Relaxed point defects in NiRuS4 (P21/c)

Each is one defect in a periodic cell, named by the atoms that it adds and removes. Nearby atoms may have rearranged, and its site needn't be the most stable one. Unless it was free, the lattice is the bulk crystal's, which may come from another functional.

One interstitial S atom (Ni16Ru16S65), relaxed in r2SCAN with the lattice free:
97
Lattice="-0.0781 0.0359 11.3951 -11.3648 0.0184 -0.0494 -17.2236 -11.2752 28.3778" pbc="T T T"
S -12.001 -0.583 2.209
S -6.323 -0.508 2.228
S -6.375 -2.059 5.246
Ni -11.391 0.02 5.649
S -9.154 -0.61 6.312
S -3.447 -0.591 6.343
S -12.041 -0.567 7.912
S -6.351 -0.519 7.963
Ni -11.419 -2.805 8.504
Ru -8.566 0.033 8.516
Ni -5.734 -2.739 8.575
Ru -2.888 0.03 8.554
S -9.177 -2.171 9.159
S -3.476 -2.173 9.199
S -6.385 -2.139 10.75
S -12.058 -2.205 10.765
Ru -14.277 -2.794 11.345
Ru -8.591 -2.783 11.362
Ni -11.434 0.048 11.353
S -10.798 -3.392 11.942
S -5.187 -3.355 11.944
S -9.185 -0.581 11.999
S -3.498 -0.597 12.035
S -13.673 -3.423 13.54
S -7.996 -3.4 13.581
S -16.265 -5.207 13.869
Ni -11.439 -2.793 14.195
Ni -5.861 -2.533 14.361
S -10.754 -5.037 14.793
S -9.204 -2.151 14.855
S -3.515 -2.135 14.89
S -16.873 -4.4 15.506
S -13.74 -4.996 16.368
S -12.095 -2.192 16.447
S -8.042 -5.031 16.471
Ni -11.483 -5.63 17.041
Ru -8.638 -2.765 17.088
Ru -14.313 -2.732 17.057
Ni -17.223 -5.725 17.222
S -20.635 -6.257 17.649
S -14.912 -6.251 17.644
S -10.859 -3.384 17.635
S -5.16 -3.194 17.837
S -17.815 -6.236 19.333
S -12.12 -6.212 19.284
S -13.738 -3.39 19.251
S -8.072 -3.401 19.289
Ru -14.321 -5.606 19.858
Ru -8.662 -5.62 19.912
S -20.591 -7.81 20.479
S -14.901 -7.831 20.472
S -16.537 -4.998 20.461
S -10.866 -5.011 20.474
S -17.783 -7.911 22.044
S -12.097 -7.86 22.119
S -13.722 -4.962 22.054
S -8.074 -4.967 22.101
Ni -17.228 -5.65 22.586
Ru -14.305 -8.485 22.667
Ru -20.003 -8.445 22.678
Ni -11.472 -5.601 22.724
S -16.534 -9.077 23.248
S -22.215 -9.018 23.265
S -14.823 -6.319 23.268
S -20.602 -6.222 23.327
S -25.099 -9.102 24.848
S -17.915 -6.449 24.755
S -19.444 -9.101 24.894
S -12.02 -6.223 24.981
Ni -17.187 -8.509 25.528
Ni -22.838 -8.427 25.524
Ru -14.244 -5.734 25.468
Ru -19.999 -5.6 25.547
S -14.908 -7.853 26.159
S -20.607 -7.799 26.174
S -25.15 -10.62 27.709
S -19.46 -10.639 27.749
S -17.837 -7.829 27.8
S -12.157 -7.838 27.824
Ni -22.897 -11.232 28.362
Ru -20.06 -8.428 28.383
Ru -14.373 -8.441 28.389
S -22.276 -9.004 28.963
S -16.592 -9.033 28.973
S -25.169 -9.039 30.551
S -19.487 -9.048 30.588
Ru -20.065 -11.259 31.225
Ru -25.761 -11.245 31.193
Ni -22.909 -8.397 31.215
Ni -17.236 -8.449 31.233
S -16.61 -10.683 31.82
S -22.28 -10.617 31.812
S -25.188 -10.624 33.399
S -19.491 -10.617 33.436
Ni -22.936 -11.18 34.096
S -16.646 -10.668 37.527
S -22.317 -10.612 37.529
